Relaxed crystal structures

Na3GdCl6 (R-3), relaxed in r2SCAN+rVV10:
{"group": "R-3", "cell": {"a": 6.933, "c": 18.911}, "sites": [["Na", "3a", 0, 0, 0], ["Na", "6c", 0, 0, 0.3059], ["Gd", "3b", 0, 0, 0.5], ["Cl", "18f", 0.0207, 0.3142, 0.5865]]}

Gd3NCl6 (P-1), relaxed in r2SCAN+rVV10:
{"group": "P-1", "cell": {"a": 7.851, "b": 8.695, "c": 8.063, "alpha": 104.2, "beta": 83.13, "gamma": 111.41}, "sites": [["Gd", "2i", 0.2097, 0.9798, 0.9236], ["Gd", "2i", 0.1592, 0.1568, 0.3824], ["Gd", "2i", 0.1992, 0.4144, 0.0771], ["N", "2i", 0.0976, 0.1569, 0.1254], ["Cl", "2i", 0.4321, 0.0614, 0.205], ["Cl", "2i", 0.4589, 0.3053, 0.8778], ["Cl", "2i", 0.7839, 0.0727, 0.4301], ["Cl", "2i", 0.834, 0.3693, 0.1253], ["Cl", "2i", 0.2667, 0.4887, 0.4174], ["Cl", "2i", -0.0304, 0.7894, 0.2465]]}

Gd3NCl6 (Cm), relaxed in r2SCAN+rVV10:
{"group": "Cm", "cell": {"a": 15.688, "b": 3.861, "c": 8.12, "beta": 116.21}, "sites": [["Gd", "2a", 0.962, 0, 0.108], ["Gd", "2a", 0.6581, 0, 0.0596], ["Gd", "2a", 0.4278, 0, 0.67], ["N", "2a", 0.504, 0, -0.0183], ["Cl", "2a", 0.1615, 0, 0.2952], ["Cl", "2a", 0.8223, 0, 0.7423], ["Cl", "2a", 0.0771, 0, 0.7589], ["Cl", "2a", 0.2921, 0, 0.0371], ["Cl", "2a", 0.8519, 0, 0.3909], ["Cl", "2a", 0.5188, 0, 0.3955]]}

Y3NCl6 (P-1), relaxed in r2SCAN+rVV10:
{"group": "P-1", "cell": {"a": 7.774, "b": 8.622, "c": 8.007, "alpha": 103.76, "beta": 82.91, "gamma": 111.34}, "sites": [["Y", "2i", 0.2092, 0.9814, 0.924], ["Y", "2i", 0.1553, 0.1535, 0.3784], ["Y", "2i", 0.1982, 0.4116, 0.0752], ["N", "2i", 0.0957, 0.1553, 0.1228], ["Cl", "2i", 0.4293, 0.0589, 0.2031], ["Cl", "2i", 0.4606, 0.3069, 0.8787], ["Cl", "2i", 0.7799, 0.0689, 0.4281], ["Cl", "2i", 0.833, 0.3668, 0.1211], ["Cl", "2i", 0.263, 0.4839, 0.4137], ["Cl", "2i", 0.9661, 0.7852, 0.2541]]}

Gd3NCl6 (P-1), relaxed in r2SCAN+rVV10:
{"group": "P-1", "cell": {"a": 7.953, "b": 8.158, "c": 8.165, "alpha": 74.16, "beta": 84.9, "gamma": 103.84}, "sites": [["Gd", "2i", 0.8252, 0.0883, 0.9361], ["Gd", "2i", 0.2729, 0.3922, 0.8609], ["Gd", "2i", 0.0314, 0.1945, 0.3037], ["N", "2i", 0.0805, 0.1634, 0.044], ["Cl", "2i", 0.9697, 0.4541, 0.7343], ["Cl", "2i", 0.7239, 0.2433, 0.1876], ["Cl", "2i", 0.4787, 0.173, 0.8689], ["Cl", "2i", 0.2289, 0.9455, 0.3867], ["Cl", "2i", 0.3684, 0.3993, 0.1829], ["Cl", "2i", 0.182, 0.1912, 0.6267]]}

Y3NCl6 (P-1), relaxed in r2SCAN+rVV10:
{"group": "P-1", "cell": {"a": 7.848, "b": 8.018, "c": 7.979, "alpha": 83.58, "beta": 86.09, "gamma": 103.13}, "sites": [["Y", "2i", 0.813, 0.0713, 0.9641], ["Y", "2i", 0.2516, 0.3991, 0.8971], ["Y", "2i", 0.0686, 0.2341, 0.3125], ["N", "2i", 0.0828, 0.1666, 0.0508], ["Cl", "2i", 0.904, 0.4286, 0.8336], ["Cl", "2i", 0.7422, 0.2366, 0.2429], ["Cl", "2i", 0.4639, 0.1625, 0.8571], ["Cl", "2i", 0.1686, 0.9392, 0.3858], ["Cl", "2i", 0.4128, 0.3882, 0.1891], ["Cl", "2i", 0.2337, 0.3679, 0.573]]}

Gd3NCl6 (C2/m), relaxed in r2SCAN+rVV10:
{"group": "C2/m", "cell": {"a": 12.852, "b": 9.155, "c": 8.761, "beta": 112.47}, "sites": [["Gd", "4g", 0, 0.1929, 0], ["Gd", "4i", 0.272, 0, 0.2135], ["Gd", "4i", 0.8556, 0, 0.25], ["N", "4i", 0.1138, 0, -0.0075], ["Cl", "8j", 0.2042, 0.2616, 0.2817], ["Cl", "8j", 0.9459, 0.2813, 0.2772], ["Cl", "4i", 0.3644, 0, -0.018], ["Cl", "4i", 0.1004, 0, 0.4169]]}

Lu3NCl6 (C2/m), relaxed in r2SCAN+rVV10:
{"group": "C2/m", "cell": {"a": 10.813, "b": 12.566, "c": 7.727, "beta": 116.34}, "sites": [["Lu", "4i", 0.8604, 0, 0.7983], ["Lu", "8j", 0.152, 0.1379, 0.8116], ["N", "4i", 0.0788, 0, 0.8909], ["Cl", "8j", 0.8742, 0.1518, 0.5531], ["Cl", "8j", 0.3293, 0.1445, 0.1943], ["Cl", "4i", 0.3333, 0, 0.8077], ["Cl", "4g", 0, 0.2256, 0]]}

Cm3NCl6 (P-1), relaxed in r2SCAN+rVV10:
{"group": "P-1", "cell": {"a": 8.042, "b": 8.256, "c": 8.258, "alpha": 74.09, "beta": 84.79, "gamma": 103.84}, "sites": [["Cm", "2i", 0.824, 0.0888, 0.9344], ["Cm", "2i", 0.2737, 0.3928, 0.8577], ["Cm", "2i", 0.0301, 0.1947, 0.304], ["N", "2i", 0.0807, 0.1639, 0.043], ["Cl", "2i", 0.9707, 0.4548, 0.7318], ["Cl", "2i", 0.7237, 0.2435, 0.1866], ["Cl", "2i", 0.4793, 0.173, 0.8674], ["Cl", "2i", 0.2315, 0.9489, 0.3864], ["Cl", "2i", 0.3664, 0.4003, 0.1806], ["Cl", "2i", 0.1776, 0.1865, 0.6314]]}

Y3NCl6 (P-1), relaxed in r2SCAN+rVV10:
{"group": "P-1", "cell": {"a": 7.314, "b": 7.844, "c": 10.883, "alpha": 57.92, "beta": 64.15, "gamma": 76.15}, "sites": [["Y", "2i", 0.0742, 0.2337, 0.9437], ["Y", "2i", 0.0807, 0.7919, 0.3125], ["Y", "2i", 0.6027, 0.0597, 0.25], ["N", "2i", 0.91, 0.9571, 0.1597], ["Cl", "2i", 0.2329, 0.1519, 0.1808], ["Cl", "2i", 0.5111, 0.7335, 0.2729], ["Cl", "2i", 0.9076, 0.4603, 0.3938], ["Cl", "2i", 0.7816, 0.3904, 0.1552], ["Cl", "2i", 0.7099, 0.8715, 0.5079], ["Cl", "2i", 0.304, 0.6976, 0.0748]]}

Gd3NCl6 (C2/m), relaxed in r2SCAN+rVV10:
{"group": "C2/m", "cell": {"a": 12.856, "b": 8.818, "c": 10.778, "beta": 120.66}, "sites": [["Gd", "4g", 0, 0.1873, 0], ["Gd", "4i", 0.2863, 0, 0.1057], ["Gd", "4i", 0.0412, 0, 0.7187], ["N", "4i", 0.0923, 0, 0.951], ["Cl", "8j", 0.2242, 0.3204, 0.124], ["Cl", "8j", 0.9965, 0.3076, 0.7505], ["Cl", "4i", 0.1956, 0, 0.2831], ["Cl", "4i", 0.1478, 0, 0.5557]]}
